Relaxed structures from a DFT study of interstitial C in Si (Fd-3m)

They can include metastable forms, forms that only their symmetry keeps from distorting, and reference structures, such as a clean host or a free molecule. Many lattices were held, and may come from another functional. Learned potentials proposed many of the starting structures, and made any amorphous part.

A supercell with the defect (1 C and 64 Si atoms), relaxed in r2SCAN:
65
Lattice="10.8884 0 0 0 0 10.8885 0 -10.8885 0" pbc="T T T"
Si 0.827 -10.327 0.443
Si 3.283 -1.893 0.442
Si 6.122 -10.217 0.686
Si 3.393 -7.488 0.685
Si 8.903 -7.536 0.695
Si 0.694 -4.756 0.685
Si 6.074 -4.707 0.695
Si 8.853 -2.028 0.684
C 2.066 -0.655 0.934
Si 10.345 -8.973 1.994
Si 4.739 -8.871 2.038
Si 2.044 -6.122 2.046
Si 7.483 -6.127 2.024
Si 10.215 -3.395 2.041
Si 4.637 -3.265 1.994
Si 7.489 -0.678 2.046
Si 2.014 -0.71 2.666
Si 8.882 -10.218 3.386
Si 0.699 -7.52 3.391
Si 6.116 -7.494 3.385
Si 8.842 -4.77 3.39
Si 3.392 -4.728 3.385
Si 6.091 -2.023 3.392
Si 3.492 -10.121 3.624
Si 0.556 -2.162 3.633
Si 7.509 -8.844 4.731
Si 4.767 -6.101 4.731
Si 10.209 -6.149 4.735
Si 7.463 -3.403 4.735
Si 2.029 -8.795 4.859
Si 2.058 -3.462 4.859
Si 4.818 -0.694 4.861
Si 10.147 -0.663 4.861
Si 6.171 -10.187 6.137
Si 8.843 -7.486 6.115
Si 3.424 -7.441 6.135
Si 0.658 -4.817 6.143
Si 6.124 -4.767 6.116
Si 8.794 -2.064 6.143
Si 0.671 -10.203 6.174
Si 3.407 -2.051 6.174
Si 4.796 -8.815 7.463
Si 10.189 -8.831 7.501
Si 2.047 -6.127 7.482
Si 7.486 -6.124 7.482
Si 4.779 -3.42 7.501
Si 10.184 -3.427 7.468
Si 2.043 -0.68 7.509
Si 7.485 -0.676 7.483
Si 3.435 -10.175 8.808
Si 8.811 -10.208 8.835
Si 0.666 -7.452 8.829
Si 3.403 -4.799 8.835
Si 0.651 -2.071 8.815
Si 6.159 -2.056 8.83
Si 6.135 -7.476 8.867
Si 8.837 -4.774 8.862
Si 2.068 -8.779 10.129
Si 2.029 -3.445 10.142
Si 4.833 -0.654 10.129
Si 10.164 -0.694 10.141
Si 7.49 -8.845 10.223
Si 4.765 -6.121 10.224
Si 10.211 -6.119 10.221
Si 7.491 -3.401 10.221

A supercell with the defect (1 C and 64 Si atoms), relaxed in HSE06:
65
Lattice="10.8884 0 0 0 0 10.8885 0 -10.8885 0" pbc="T T T"
Si 0.828 -10.331 0.441
Si 3.28 -1.892 0.441
Si 6.122 -10.218 0.686
Si 3.392 -7.489 0.685
Si 8.903 -7.537 0.695
Si 0.693 -4.757 0.684
Si 6.073 -4.707 0.696
Si 8.852 -2.029 0.684
C 2.067 -0.655 0.943
Si 10.347 -8.976 1.993
Si 4.739 -8.871 2.038
Si 2.044 -6.121 2.046
Si 7.483 -6.127 2.024
Si 10.216 -3.394 2.039
Si 4.635 -3.262 1.993
Si 7.489 -0.678 2.046
Si 2.016 -0.708 2.67
Si 8.882 -10.219 3.386
Si 0.699 -7.521 3.39
Si 6.117 -7.494 3.385
Si 8.842 -4.769 3.389
Si 3.392 -4.728 3.386
Si 6.09 -2.024 3.391
Si 3.496 -10.117 3.63
Si 0.556 -2.164 3.635
Si 7.509 -8.843 4.73
Si 4.768 -6.1 4.73
Si 10.208 -6.148 4.733
Si 7.463 -3.403 4.733
Si 2.028 -8.793 4.86
Si 2.058 -3.463 4.859
Si 4.819 -0.694 4.862
Si 10.147 -0.664 4.861
Si 6.172 -10.187 6.139
Si 8.843 -7.486 6.115
Si 3.424 -7.439 6.137
Si 0.658 -4.817 6.142
Si 6.125 -4.767 6.116
Si 8.793 -2.064 6.143
Si 0.671 -10.204 6.175
Si 3.406 -2.051 6.174
Si 4.795 -8.815 7.463
Si 10.19 -8.831 7.5
Si 2.046 -6.126 7.483
Si 7.487 -6.124 7.482
Si 4.779 -3.42 7.5
Si 10.184 -3.427 7.466
Si 2.043 -0.679 7.51
Si 7.485 -0.677 7.483
Si 3.435 -10.176 8.811
Si 8.811 -10.207 8.834
Si 0.667 -7.453 8.829
Si 3.403 -4.799 8.834
Si 0.65 -2.072 8.815
Si 6.158 -2.055 8.829
Si 6.134 -7.476 8.867
Si 8.837 -4.774 8.862
Si 2.066 -8.781 10.129
Si 2.029 -3.445 10.14
Si 4.832 -0.655 10.129
Si 10.165 -0.694 10.139
Si 7.49 -8.845 10.223
Si 4.765 -6.121 10.223
Si 10.211 -6.12 10.22
Si 7.49 -3.4 10.22

A supercell with the defect (1 C and 64 Si atoms), relaxed in PBEsol:
65
Lattice="10.8884 0 0 0 0 10.8885 0 -10.8885 0" pbc="T T T"
Si 0.826 -10.319 0.44
Si 3.292 -1.893 0.438
Si 6.126 -10.217 0.687
Si 3.393 -7.485 0.686
Si 8.907 -7.54 0.698
Si 0.694 -4.759 0.686
Si 6.071 -4.703 0.7
Si 8.851 -2.028 0.686
C 2.079 -0.643 0.923
Si 10.351 -8.977 1.992
Si 4.736 -8.874 2.033
Si 2.043 -6.122 2.049
Si 7.48 -6.13 2.021
Si 10.21 -3.399 2.037
Si 4.632 -3.257 1.993
Si 7.489 -0.679 2.049
Si 2.01 -0.719 2.672
Si 8.884 -10.217 3.384
Si 0.699 -7.523 3.393
Si 6.112 -7.498 3.382
Si 8.838 -4.773 3.389
Si 3.394 -4.726 3.383
Si 6.089 -2.023 3.393
Si 3.495 -10.119 3.624
Si 0.544 -2.175 3.637
Si 7.509 -8.843 4.726
Si 4.768 -6.1 4.727
Si 10.207 -6.149 4.733
Si 7.462 -3.404 4.732
Si 2.027 -8.796 4.862
Si 2.062 -3.464 4.862
Si 4.817 -0.696 4.864
Si 10.145 -0.658 4.864
Si 6.171 -10.184 6.134
Si 8.842 -7.487 6.115
Si 3.427 -7.441 6.132
Si 0.655 -4.817 6.142
Si 6.124 -4.767 6.116
Si 8.792 -2.067 6.142
Si 0.673 -10.205 6.177
Si 3.404 -2.049 6.176
Si 4.797 -8.814 7.463
Si 10.187 -8.832 7.501
Si 2.048 -6.128 7.479
Si 7.486 -6.125 7.482
Si 4.779 -3.422 7.501
Si 10.186 -3.424 7.47
Si 2.044 -0.679 7.514
Si 7.484 -0.674 7.478
Si 3.436 -10.175 8.813
Si 8.809 -10.208 8.834
Si 0.66 -7.448 8.827
Si 3.403 -4.801 8.834
Si 0.653 -2.069 8.822
Si 6.164 -2.061 8.827
Si 6.135 -7.475 8.871
Si 8.837 -4.774 8.862
Si 2.069 -8.771 10.127
Si 2.03 -3.448 10.145
Si 4.843 -0.651 10.126
Si 10.162 -0.692 10.145
Si 7.491 -8.844 10.226
Si 4.766 -6.118 10.226
Si 10.209 -6.118 10.223
Si 7.492 -3.403 10.223

A supercell with the defect (1 C and 64 Si atoms), relaxed in RPBE:
65
Lattice="10.8884 0 0 0 0 10.8885 0 -10.8885 0" pbc="T T T"
Si 0.822 -10.318 0.444
Si 3.293 -1.898 0.444
Si 6.123 -10.219 0.686
Si 3.391 -7.487 0.685
Si 8.904 -7.54 0.699
Si 0.692 -4.76 0.685
Si 6.071 -4.706 0.699
Si 8.849 -2.03 0.685
C 2.098 -0.624 0.93
Si 10.347 -8.977 1.993
Si 4.736 -8.874 2.034
Si 2.043 -6.122 2.048
Si 7.482 -6.129 2.021
Si 10.211 -3.399 2.036
Si 4.634 -3.262 1.993
Si 7.488 -0.68 2.048
Si 2.017 -0.71 2.676
Si 8.883 -10.218 3.384
Si 0.698 -7.523 3.391
Si 6.114 -7.496 3.38
Si 8.839 -4.772 3.389
Si 3.393 -4.727 3.384
Si 6.089 -2.024 3.392
Si 3.499 -10.115 3.63
Si 0.549 -2.171 3.631
Si 7.509 -8.842 4.727
Si 4.769 -6.101 4.726
Si 10.207 -6.15 4.732
Si 7.462 -3.404 4.733
Si 2.026 -8.794 4.862
Si 2.06 -3.463 4.859
Si 4.819 -0.696 4.864
Si 10.147 -0.661 4.861
Si 6.173 -10.184 6.136
Si 8.842 -7.486 6.114
Si 3.426 -7.439 6.134
Si 0.655 -4.816 6.141
Si 6.124 -4.768 6.115
Si 8.793 -2.066 6.141
Si 0.672 -10.205 6.175
Si 3.405 -2.05 6.174
Si 4.795 -8.815 7.463
Si 10.188 -8.832 7.5
Si 2.048 -6.125 7.481
Si 7.485 -6.126 7.483
Si 4.779 -3.422 7.5
Si 10.183 -3.427 7.469
Si 2.043 -0.679 7.513
Si 7.486 -0.674 7.481
Si 3.435 -10.176 8.812
Si 8.811 -10.207 8.836
Si 0.662 -7.448 8.825
Si 3.404 -4.799 8.835
Si 0.651 -2.071 8.819
Si 6.163 -2.06 8.825
Si 6.134 -7.476 8.87
Si 8.836 -4.775 8.863
Si 2.066 -8.774 10.126
Si 2.028 -3.448 10.145
Si 4.838 -0.655 10.126
Si 10.162 -0.694 10.145
Si 7.489 -8.845 10.226
Si 4.765 -6.12 10.227
Si 10.208 -6.121 10.223
Si 7.49 -3.403 10.222
